Relaxed structures from a DFT study of these cases:
- an In vacancy with added H near the interface of amorphous Al2O3 on amorphous In3GaZn2O8
- an In vacancy near the interface of amorphous Al2O3 on amorphous In3GaZn2O8

They can include metastable forms and reference structures, such as a clean host or a free molecule. Learned potentials proposed many of the starting structures, and made any amorphous part.

A periodic cell (Al52Ga10In29O158Zn20, charge -1), relaxed in r2SCAN:
269
Lattice="11 0 0 0 11 0 0 0 26.1985" pbc="T T T"
O 7.528 9.46 0.245
O 0.369 10.133 0.2
In 8.304 3.52 0.303
In 2.536 3.757 0.622
O 5.576 7.121 0.631
Zn 3.569 0.386 0.782
Zn 6.922 0.22 0.855
O 9.25 5.198 0.996
Ga 5.729 5.227 1.069
In 3.493 7.467 1.107
In 9.397 9.167 1.096
O 5.94 3.177 1.163
O 1.342 7.779 1.178
O 3.846 5.219 1.43
In 0.104 6.071 1.423
Zn 0.033 2.465 1.596
O 9.16 2.282 1.703
O 3.273 9.717 1.742
O 3.273 2.072 1.932
Zn 1.333 9.765 1.964
O 1.024 4.005 2.281
O 9.419 7.526 2.403
O 5.841 0.153 2.461
O 8.819 10.591 2.543
O 0.846 0.832 2.577
Zn 8.453 5.752 2.684
In 5.301 2.158 2.839
O 6.525 5.621 2.778
O 3.928 7.296 3.17
Zn 4.075 5.217 3.432
Ga 10.289 0.138 3.511
Ga 2.315 1.582 3.494
Zn 8.821 2.791 3.507
O 0.553 6.545 3.61
O 0.205 9.481 3.619
In 4.255 9.502 3.587
O 7.13 2.033 3.986
O 9.412 4.55 4.027
Ga 10.172 7.762 4.104
O 6.132 8.969 4.215
In 7.234 10.75 4.163
O 3.583 0.451 4.284
O 4.695 3.581 4.25
In 0.624 4.464 4.327
Zn 2.298 7.157 4.303
O 10.03 1.583 4.578
In 6.38 6.92 4.553
O 2.613 5.314 4.827
O 1.754 2.615 4.914
O 8.509 7.164 4.991
O 2.869 8.794 5.194
Zn 1.106 9.547 5.394
O 8.887 10.219 5.481
In 6.29 2.958 5.684
O 6.821 5.082 5.798
O 10.81 8.127 5.888
O 6.384 0.543 6.036
Zn 4.326 0.534 6.08
In 8.945 5.058 6.069
O 4.964 6.949 6.114
In 3.151 3.939 6.217
O 0.093 4.908 6.319
In 9.151 1.085 6.418
Zn 1.14 1.661 6.56
O 4.509 2.398 6.657
O 8.111 3.012 6.777
In 8.856 8.456 6.791
O 1.094 10.73 6.876
Zn 0.358 6.628 7.107
In 3.823 8.302 7.105
Zn 5.779 5.712 7.344
O 10.537 2.104 7.525
O 4.302 10.297 7.601
O 9.332 6.479 7.662
O 2.116 2.877 7.759
O 7.124 8.756 7.833
O 1.74 7.848 7.882
In 6.423 10.766 8.04
O 4.18 4.757 8.053
O 8.416 0.497 8.349
Ga 0.944 9.567 8.269
In 4.025 2.632 8.747
In 8.017 2.572 8.848
O 10.18 9.253 8.831
O 6.053 1.854 8.969
In 0.393 3.114 9.096
O 6.532 5.894 9.132
O 4.348 7.936 9.196
Zn 8.568 5.673 9.258
O 9.364 3.938 9.686
In 6.536 8.015 9.752
O 3.43 1.033 9.92
Zn 2.188 7.619 9.883
O 1.849 9.708 9.886
In 4.036 10.033 9.966
In 4.563 5.528 10.072
O 6.153 10.096 10.115
In 9.387 0.058 10.152
O 10.943 1.382 10.318
O 1.817 3.871 10.369
O 8.51 7.268 10.419
Ga 10.124 8.128 10.364
O 0.407 6.897 10.537
Zn 1.674 0.608 10.646
O 4.59 3.454 10.695
O 8.033 1.632 10.884
Zn 5.96 1.868 10.952
O 3.001 6.445 11.114
O 9.951 9.592 11.547
Ga 3.013 3.06 11.672
In 1.274 5.403 11.824
In 9.271 2.888 11.935
O 6.186 7.402 11.922
O 5.592 6.024 11.956
O 3.82 9.882 12.085
Zn 7.987 6.452 12.154
O 2.171 1.541 12.284
O 10.926 3.882 12.469
O 8.136 4.611 12.577
O 5.391 1.562 12.748
O 2.908 4.362 12.923
Zn 5.219 10.677 13.01
Zn 3.947 5.946 13.081
O 10.087 1.335 13.299
Ga 9.97 9.145 13.348
O 8.618 7.853 13.386
Ga 0.928 1.449 13.602
In 2.57 9.272 13.584
O 0.621 8.399 13.737
O 0.756 5.743 13.966
O 3.49 7.48 14.04
Al 0.032 4.197 14.194
Ga 5.884 2.424 14.266
Al 7.76 4.336 14.271
O 7.76 2.509 14.37
O 5.876 4.261 14.44
O 1.445 10.903 14.443
O 6.254 10.232 14.547
In 7.073 8.294 14.629
O 0.931 2.836 14.815
O 9.461 10.019 14.893
Al 0.736 7.122 14.972
O 9.507 4.481 15.074
In 9.166 1.144 15.213
O 7.469 5.866 15.302
O 3.052 9.308 15.731
O 5.244 1.57 15.825
Al 5.69 5.484 15.87
O 3.971 5.719 15.934
O 10.182 7.303 15.861
Al 3.631 7.536 15.879
O 5.617 7.506 15.893
Al 9.075 5.953 16.058
O 1.87 6.838 16.247
Al 1.796 10.469 16.158
Al 6.106 10.993 16.162
Al 9.722 8.993 16.344
O 2.927 3.422 16.473
Al 1.239 2.607 16.596
O 8.028 8.505 16.626
O 7.742 0.447 16.695
Al 2.442 5.136 16.657
O 10.354 2.017 16.758
O 2.002 1.038 16.877
Al 4.503 2.825 16.946
O 0.296 9.693 16.924
O 5.745 4.123 17.147
O 0.568 4.278 17.098
O 5.495 9.786 17.305
Al 9.761 3.547 17.463
Al 6.489 8.105 17.478
O 8.918 5.145 17.595
O 8.003 2.905 17.853
O 3.883 7.733 17.869
Al 7.214 4.536 18.115
O 6.7 6.359 18.057
Al 7.87 1.222 18.295
Al 4.113 9.389 18.32
O 2.608 10.218 18.289
O 4.215 1.924 18.418
O 2.515 5.289 18.44
Al 2.53 1.069 18.693
Al 0.852 9.588 18.655
O 1.405 2.524 18.779
Al 2.711 6.942 18.918
Al 1.083 4.359 19.048
O 6.462 0.571 19.175
O 1.317 7.966 19.166
O 6.793 8.548 19.234
O 9.29 0.848 19.325
O 10.172 3.46 19.258
O 10.142 9.065 19.258
Al 10.861 1.816 19.526
O 0.011 5.722 19.512
O 0.752 0.17 19.566
Al 7.217 6.841 19.723
Al 5.052 1.515 19.946
O 7.494 4.698 19.918
Al 10.659 7.421 19.93
Al 9.401 5.022 20.017
O 8.914 6.809 20.114
O 4.533 9.372 20.144
Al 9.469 10.333 20.247
Al 6.377 9.99 20.278
O 3.329 0.884 20.419
O 3.438 6.78 20.524
O 5.863 2.834 20.938
O 1.848 4.282 20.869
O 5.934 6.403 20.901
O 7.966 10.187 21.081
O 0.423 1.888 21.273
Al 6.121 4.646 21.293
Al 4.813 7.773 21.279
Al 0.936 0.176 21.448
O 5.553 0.36 21.408
Al 3.776 10.475 21.488
Al 2.942 5.482 21.596
O 0.149 7.432 21.645
O 2.064 9.819 21.567
O 9.768 4.657 21.734
O 10.394 10.393 21.74
O 6.154 8.772 21.983
Al 1.38 3.08 22.066
O 4.354 4.571 22.195
Al 6.414 1.71 22.259
Al 1.7 8.143 22.397
Al 0.142 5.756 22.552
O 3.624 8.265 22.584
O 8.109 2.15 22.695
Al 7.561 9.505 22.652
O 7.15 4.775 22.828
O 1.923 6.301 22.776
Al 8.712 3.879 22.911
O 2.769 2.385 22.977
O 0.694 4.052 23.311
O 3.953 10.886 23.322
Al 10.464 9.985 23.439
O 0.983 0.411 23.455
Al 4.117 3.402 23.509
O 8.992 8.864 23.479
O 7.024 10.975 23.643
O 5.559 2.367 23.687
Al 2.625 0.859 23.882
O 0.752 8.798 23.878
O 10.121 5.961 23.979
O 5.004 6.393 24.104
Al 8.336 1.215 24.236
Al 6.552 5.712 24.235
Al 4.119 7.851 24.209
Al 5.369 10.735 24.383
Al 9.292 7.377 24.474
O 9.787 0.282 24.573
O 9.289 3.497 24.558
O 7.574 7.064 24.836
O 5.356 9.035 24.834
Al 10.99 4.062 24.907
O 3.988 3.393 25.291
Al 0.48 0.697 25.352
O 2.804 8.033 25.356
O 2.31 0.743 25.571
Al 5.653 2.572 25.609
O 6.573 4.562 25.583
Al 1.012 8.446 25.648
O 7.427 1.753 25.659
O 5.155 0.738 25.838
O 0.36 2.438 25.823
Al 6.544 8.159 25.825
O 10.242 7.851 25.871
O 1.039 5.024 25.981

A periodic cell (Al52Ga10In29O158Zn20, charge -2, net moment 1 μB), relaxed in r2SCAN:
269
Lattice="11 0 0 0 11 0 0 0 26.1985" pbc="T T T"
O 7.537 9.441 0.233
O 0.375 10.12 0.181
In 8.308 3.494 0.302
In 2.553 3.78 0.599
O 5.588 7.112 0.599
Zn 6.91 0.194 0.847
Zn 3.554 0.4 0.764
O 9.26 5.189 0.973
O 5.952 3.159 1.139
Ga 5.75 5.222 1.056
In 3.511 7.469 1.089
In 9.398 9.144 1.121
O 1.356 7.766 1.156
O 3.866 5.23 1.401
In 0.12 6.056 1.433
Zn 0.049 2.501 1.565
O 9.181 2.284 1.714
O 3.283 9.723 1.717
O 3.283 2.093 1.879
Zn 1.345 9.756 1.947
O 1.035 4.046 2.259
O 9.447 7.507 2.424
O 5.85 0.136 2.455
O 0.86 0.868 2.545
O 8.841 10.573 2.566
Zn 8.471 5.733 2.679
In 5.321 2.146 2.827
O 6.545 5.642 2.755
O 3.972 7.313 3.142
Zn 4.153 5.243 3.411
Ga 10.329 0.17 3.488
Ga 2.338 1.626 3.451
Zn 8.872 2.788 3.539
In 4.317 9.546 3.549
O 0.595 6.577 3.616
O 0.232 9.505 3.6
O 7.162 2.033 3.946
O 9.458 4.564 4.018
Ga 10.187 7.771 4.142
O 3.615 0.505 4.236
O 4.746 3.596 4.187
O 6.178 8.985 4.201
In 7.28 10.772 4.207
In 0.674 4.502 4.328
Zn 2.348 7.201 4.287
O 9.999 1.536 4.618
In 6.444 6.947 4.592
O 2.686 5.369 4.811
O 1.785 2.665 4.856
O 8.547 7.202 5.037
O 2.986 8.82 5.167
Zn 1.192 9.539 5.349
O 8.832 10.22 5.627
In 6.34 2.969 5.657
O 6.851 5.082 5.732
O 10.862 8.174 5.883
O 6.364 0.616 6.006
Zn 4.301 0.661 6.058
In 8.977 5.08 6.069
In 3.186 4.068 6.265
O 0.143 4.943 6.314
O 5.187 7.047 6.284
In 9.139 1.097 6.538
Zn 1.267 1.642 6.473
O 4.528 2.523 6.631
O 8.177 3.057 6.78
O 1.278 10.723 6.811
In 8.896 8.515 6.945
Zn 0.421 6.678 7.088
In 3.954 8.431 7.119
Zn 5.873 5.608 7.393
O 10.69 1.973 7.459
O 9.384 6.515 7.625
O 4.293 10.473 7.6
O 2.144 2.937 7.699
O 1.86 7.88 7.821
O 4.194 4.876 8.129
O 7.168 8.928 8.081
In 6.405 10.952 8.06
Ga 0.981 9.569 8.197
O 8.366 0.69 8.484
O 10.241 9.187 8.724
In 3.999 2.771 8.778
O 5.95 1.933 8.885
In 7.806 2.915 8.91
In 0.383 3.042 9.014
O 6.881 4.991 8.996
O 4.383 8.233 9.223
Zn 8.719 5.744 9.266
O 9.556 3.992 9.678
Zn 2.502 7.505 9.735
O 1.778 9.849 9.834
In 3.867 10.231 9.955
O 3.255 1.265 10.075
In 6.643 8.44 10.058
O 5.912 10.573 10.223
O 1.833 3.633 10.342
In 5.01 5.453 10.265
Ga 10.326 8.173 10.337
In 9.088 0.157 10.424
O 0.67 6.956 10.438
O 8.707 7.292 10.41
O 10.711 1.482 10.455
Zn 1.401 0.583 10.689
O 4.684 3.435 10.776
Zn 5.963 1.753 10.938
O 7.931 1.96 10.921
O 3.252 6.281 10.977
O 6.168 6.858 11.296
O 7.722 9.843 11.343
In 1.508 5.308 11.537
Ga 3.075 2.767 11.61
O 10.313 9.562 11.619
In 9.463 3.091 11.78
Zn 7.937 6.411 12.016
O 3.774 9.792 12.088
O 2.036 1.386 12.335
O 8.073 4.583 12.533
O 10.939 4.355 12.557
O 5.208 1.584 12.763
O 2.813 4.134 12.857
Zn 5.162 10.681 12.962
O 9.973 1.461 13.275
Ga 10.004 8.946 13.33
O 8.551 7.733 13.37
In 2.495 9.102 13.517
Ga 0.805 1.288 13.632
Zn 3.7 5.463 13.784
O 0.598 8.058 13.813
O 3.398 7.324 14.072
Ga 5.763 2.482 14.238
Al 7.768 4.331 14.23
Al 0.158 4.181 14.28
O 5.708 4.355 14.332
O 1.248 10.687 14.409
O 7.609 2.564 14.511
O 6.198 10.257 14.527
In 7.154 8.419 14.667
O 0.849 2.676 14.823
O 9.403 9.897 14.843
O 1.242 5.385 14.906
O 9.544 4.502 14.982
In 9.055 1.127 15.159
Al 0.811 7.045 15.252
O 7.452 5.737 15.369
O 3.098 9.327 15.642
O 5.152 1.582 15.805
O 5.629 7.483 15.833
Al 5.688 5.486 15.889
O 3.921 5.684 15.882
Al 3.67 7.575 15.897
O 10.175 7.22 15.975
Al 6.019 0.017 16.132
Al 9.074 5.848 16.074
Al 1.766 10.391 16.109
O 2.84 3.384 16.433
Al 9.7 8.941 16.353
Al 2.284 5.108 16.515
Al 1.165 2.519 16.607
O 1.961 7.05 16.568
O 7.676 0.409 16.661
O 8.002 8.486 16.661
O 1.96 0.956 16.844
O 10.255 1.918 16.759
Al 4.413 2.81 16.938
O 0.282 9.623 16.91
O 5.685 4.089 17.117
O 0.446 4.15 17.174
O 5.468 9.784 17.278
Al 9.701 3.434 17.523
Al 6.425 8.069 17.469
O 8.879 5.042 17.608
O 7.927 2.829 17.89
O 4.021 7.71 17.87
O 6.66 6.308 18.017
Al 7.164 4.469 18.097
Al 7.832 1.139 18.282
O 2.47 5.214 18.34
Al 4.125 9.375 18.336
O 2.592 10.145 18.268
O 4.168 1.881 18.405
Al 0.834 9.524 18.643
Al 2.492 0.995 18.677
Al 2.674 6.899 18.73
O 1.357 2.435 18.761
Al 1.07 4.294 19.011
O 6.424 0.504 19.174
O 1.302 7.914 19.173
O 6.751 8.497 19.223
O 10.12 9.002 19.236
O 9.26 0.763 19.309
O 10.097 3.365 19.311
Al 10.826 1.743 19.538
O 10.99 5.647 19.511
O 0.735 0.102 19.56
Al 7.187 6.781 19.688
Al 5.02 1.467 19.931
O 7.446 4.666 19.899
Al 10.643 7.357 19.907
Al 9.367 4.964 19.999
O 8.889 6.755 20.064
O 4.512 9.346 20.142
Al 9.45 10.258 20.24
Al 6.356 9.934 20.289
O 3.305 0.826 20.405
O 3.416 6.733 20.399
O 1.851 4.202 20.808
O 5.836 2.792 20.913
O 5.909 6.366 20.878
O 7.949 10.128 21.078
Al 4.771 7.722 21.215
O 0.413 1.83 21.27
Al 6.085 4.611 21.271
Al 0.922 0.122 21.444
O 5.53 0.324 21.41
Al 2.922 5.448 21.488
Al 3.757 10.429 21.488
O 0.094 7.4 21.632
O 2.049 9.769 21.559
O 9.718 4.645 21.732
O 10.379 10.342 21.73
Al 1.372 3.041 22.039
O 6.124 8.729 21.956
O 4.326 4.544 22.146
Al 6.391 1.68 22.238
Al 1.673 8.091 22.361
Al 0.114 5.72 22.52
O 3.605 8.196 22.543
Al 7.535 9.448 22.649
O 8.089 2.106 22.68
O 1.902 6.25 22.683
O 7.115 4.734 22.806
Al 8.675 3.836 22.895
O 2.761 2.357 22.957
O 0.672 4.02 23.269
O 3.928 10.842 23.319
O 0.975 0.366 23.441
Al 10.451 9.944 23.433
Al 4.104 3.391 23.481
O 8.977 8.824 23.473
O 7.01 10.93 23.632
O 5.545 2.345 23.663
Al 2.611 0.837 23.869
O 0.736 8.747 23.859
O 10.159 5.938 23.994
O 4.991 6.35 24.088
Al 8.314 1.164 24.22
Al 6.543 5.682 24.218
Al 4.119 7.816 24.175
Al 5.354 10.707 24.371
O 9.263 3.503 24.538
Al 9.301 7.346 24.476
O 9.775 0.251 24.553
O 7.575 7.033 24.808
O 5.364 9.001 24.796
Al 10.966 4.084 24.873
Al 0.462 0.69 25.34
O 3.991 3.389 25.262
O 2.809 8.02 25.327
O 2.293 0.754 25.555
O 7.426 1.726 25.644
Al 5.653 2.563 25.59
O 6.58 4.54 25.564
Al 1.012 8.427 25.634
O 5.146 0.72 25.815
O 0.319 2.434 25.787
Al 6.557 8.143 25.799
O 10.234 7.844 25.873
O 1.044 5.016 25.951

A periodic cell (Al52Ga10In29O158Zn20, charge -1, net moment 2 μB), relaxed in r2SCAN:
269
Lattice="11 0 0 0 11 0 0 0 26.1985" pbc="T T T"
O 7.522 9.44 0.241
O 0.361 10.119 0.179
In 8.307 3.487 0.298
In 2.542 3.776 0.601
O 5.579 7.104 0.601
Zn 6.885 0.192 0.843
Zn 3.543 0.402 0.762
O 9.248 5.184 0.97
O 5.944 3.161 1.148
Ga 5.741 5.216 1.054
In 3.502 7.464 1.085
In 9.387 9.146 1.117
O 1.349 7.765 1.159
O 3.857 5.223 1.409
In 0.106 6.058 1.417
Zn 0.042 2.499 1.56
O 9.175 2.276 1.717
O 3.274 9.723 1.713
O 3.283 2.089 1.895
Zn 1.337 9.754 1.938
O 1.028 4.041 2.256
O 9.427 7.505 2.42
O 5.838 0.135 2.466
O 0.855 0.867 2.546
O 8.832 10.569 2.576
Zn 8.46 5.724 2.671
In 5.314 2.149 2.835
O 6.532 5.632 2.76
O 3.97 7.312 3.139
Zn 4.145 5.237 3.411
Ga 10.323 0.174 3.481
Ga 2.333 1.61 3.458
Zn 8.865 2.78 3.538
In 4.315 9.543 3.536
O 0.578 6.57 3.609
O 0.221 9.502 3.592
O 7.155 2.022 3.957
O 9.448 4.558 4.013
Ga 10.177 7.77 4.128
O 4.726 3.589 4.22
O 6.168 8.98 4.21
In 7.276 10.762 4.205
O 3.597 0.483 4.258
In 0.665 4.496 4.319
Zn 2.33 7.193 4.252
O 10.005 1.536 4.624
In 6.438 6.939 4.575
O 2.675 5.369 4.815
O 1.789 2.66 4.863
O 8.539 7.197 5.038
O 2.968 8.801 5.158
Zn 1.18 9.544 5.328
O 8.829 10.217 5.634
In 6.347 2.944 5.669
O 6.853 5.06 5.722
O 10.857 8.173 5.873
O 6.356 0.586 6.019
Zn 4.305 0.615 6.072
In 8.97 5.073 6.059
In 3.208 4.018 6.212
O 0.126 4.919 6.308
O 5.195 7.037 6.28
In 9.159 1.089 6.541
Zn 1.266 1.648 6.483
O 4.539 2.481 6.649
O 8.188 3.039 6.788
O 1.313 10.719 6.795
In 8.893 8.498 6.92
Zn 0.405 6.662 7.053
In 3.913 8.393 7.073
Zn 5.89 5.595 7.371
O 10.71 1.917 7.517
O 9.389 6.51 7.623
O 4.305 10.409 7.623
O 2.155 2.953 7.703
O 1.811 7.869 7.829
O 4.227 4.864 8.134
O 7.177 8.877 8.083
In 6.423 10.911 8.063
Ga 0.973 9.595 8.187
O 8.375 0.669 8.484
O 10.242 9.199 8.734
In 4.021 2.76 8.765
O 5.964 1.888 8.918
In 7.825 2.897 8.91
In 0.41 3.055 9.029
O 6.916 4.975 8.978
O 4.234 8.127 9.205
Zn 8.747 5.729 9.263
O 9.579 3.988 9.692
Zn 2.479 7.463 9.688
O 1.772 9.866 9.824
In 3.867 10.21 9.937
O 3.275 1.267 10.077
In 6.8 8.436 10.092
In 5.067 5.448 10.209
O 5.918 10.433 10.189
Ga 10.373 8.199 10.337
In 9.148 0.188 10.408
O 1.844 3.688 10.367
O 8.785 7.267 10.438
O 10.757 1.503 10.484
O 0.746 6.982 10.455
Zn 1.445 0.597 10.718
O 4.709 3.453 10.759
Zn 5.985 1.779 10.946
O 7.951 1.964 10.918
O 3.273 6.286 10.955
O 6.206 6.854 11.255
O 7.822 9.87 11.365
Ga 3.102 2.803 11.587
In 1.5 5.332 11.608
O 10.354 9.56 11.632
In 9.463 3.105 11.809
Zn 7.963 6.4 12.04
O 3.728 9.772 12.062
O 2.062 1.462 12.355
O 8.078 4.585 12.547
O 10.946 4.372 12.594
O 5.184 1.525 12.707
O 2.938 4.276 12.798
Zn 5.111 10.635 12.962
O 9.978 1.47 13.275
Ga 10.02 8.945 13.338
O 8.551 7.743 13.372
In 2.499 9.04 13.513
Ga 0.81 1.294 13.634
Zn 4.037 5.427 13.849
O 0.599 8.019 13.808
O 3.492 7.291 14.059
Ga 5.744 2.432 14.177
O 5.697 4.277 14.153
Al 7.626 4.332 14.224
Al 0.111 4.187 14.327
O 1.242 10.673 14.375
O 7.584 2.545 14.498
O 6.176 10.28 14.521
In 7.188 8.477 14.678
O 0.859 2.69 14.816
O 9.395 9.887 14.841
O 1.239 5.37 14.915
O 9.489 4.499 14.993
In 9.04 1.139 15.155
Al 0.78 7.018 15.259
O 7.372 5.742 15.393
O 3.108 9.346 15.607
O 5.129 1.599 15.777
Al 3.683 7.613 15.883
O 5.646 7.626 15.892
O 4.025 5.732 15.961
O 10.147 7.206 15.982
Al 5.991 0.051 16.123
Al 9.022 5.837 16.069
Al 1.771 10.406 16.082
Al 5.765 5.749 16.327
O 2.853 3.419 16.414
Al 9.719 8.946 16.363
Al 2.339 5.147 16.491
O 1.982 7.066 16.519
Al 1.176 2.536 16.6
O 7.658 0.4 16.65
O 10.259 1.907 16.739
O 8.022 8.534 16.687
O 1.978 0.974 16.814
Al 4.42 2.828 16.921
O 0.296 9.628 16.893
O 0.421 4.143 17.169
O 5.702 4.083 17.171
O 5.45 9.853 17.316
Al 9.71 3.422 17.511
Al 6.446 8.226 17.487
O 8.834 5.019 17.606
O 7.951 2.772 17.895
O 6.583 6.337 17.941
O 3.999 7.741 17.881
Al 7.188 4.351 18.132
Al 7.838 1.089 18.286
O 2.459 5.237 18.319
O 2.582 10.163 18.251
O 4.177 1.886 18.386
Al 4.107 9.397 18.362
Al 0.832 9.537 18.634
Al 2.498 1.008 18.661
O 1.357 2.44 18.742
Al 2.673 6.912 18.75
Al 1.067 4.302 18.993
O 6.43 0.497 19.194
O 1.293 7.923 19.155
O 6.752 8.501 19.236
O 10.113 9.008 19.217
O 9.266 0.745 19.308
O 10.088 3.362 19.307
Al 10.825 1.741 19.534
O 10.985 5.652 19.494
O 0.736 0.106 19.557
Al 7.161 6.762 19.655
Al 5.02 1.472 19.922
O 7.421 4.685 19.883
Al 10.634 7.362 19.887
Al 9.37 4.969 19.986
O 8.87 6.753 20.007
O 4.507 9.351 20.155
Al 9.446 10.247 20.246
Al 6.349 9.938 20.321
O 3.311 0.832 20.387
O 3.402 6.738 20.409
O 1.844 4.206 20.795
O 5.829 2.802 20.905
O 5.889 6.368 20.852
O 7.948 10.124 21.092
Al 4.758 7.727 21.226
O 0.409 1.831 21.264
Al 6.055 4.619 21.28
Al 0.914 0.123 21.444
O 5.522 0.332 21.419
Al 2.904 5.451 21.493
Al 3.751 10.446 21.492
O 0.08 7.402 21.615
O 2.048 9.776 21.556
O 9.698 4.659 21.721
O 10.379 10.332 21.729
Al 1.365 3.045 22.03
O 6.117 8.73 21.961
O 4.311 4.549 22.148
Al 6.379 1.693 22.238
Al 1.661 8.096 22.359
Al 0.097 5.727 22.514
O 3.592 8.194 22.549
O 8.078 2.111 22.678
O 1.882 6.254 22.682
Al 7.528 9.446 22.664
O 7.102 4.742 22.8
Al 8.663 3.842 22.891
O 2.751 2.361 22.956
O 0.655 4.022 23.256
O 3.918 10.848 23.322
O 0.965 0.367 23.442
Al 10.443 9.944 23.435
Al 4.09 3.395 23.487
O 8.972 8.823 23.482
O 7.001 10.928 23.641
O 5.534 2.355 23.663
Al 2.599 0.842 23.873
O 0.727 8.745 23.857
O 10.145 5.938 23.989
O 4.984 6.35 24.084
Al 8.303 1.167 24.219
Al 6.535 5.681 24.221
Al 4.109 7.814 24.179
Al 5.344 10.707 24.374
O 9.252 3.505 24.533
Al 9.291 7.343 24.481
O 9.764 0.252 24.551
O 7.565 7.03 24.814
O 5.353 9.001 24.801
Al 10.958 4.082 24.865
Al 0.449 0.691 25.338
O 3.979 3.389 25.268
O 2.799 8.015 25.329
O 2.28 0.761 25.559
O 7.416 1.728 25.645
Al 5.647 2.57 25.591
O 6.567 4.53 25.562
Al 1.003 8.424 25.633
O 5.138 0.723 25.819
O 0.304 2.435 25.784
Al 6.546 8.14 25.803
O 1.034 5.013 25.947
O 10.229 7.835 25.879
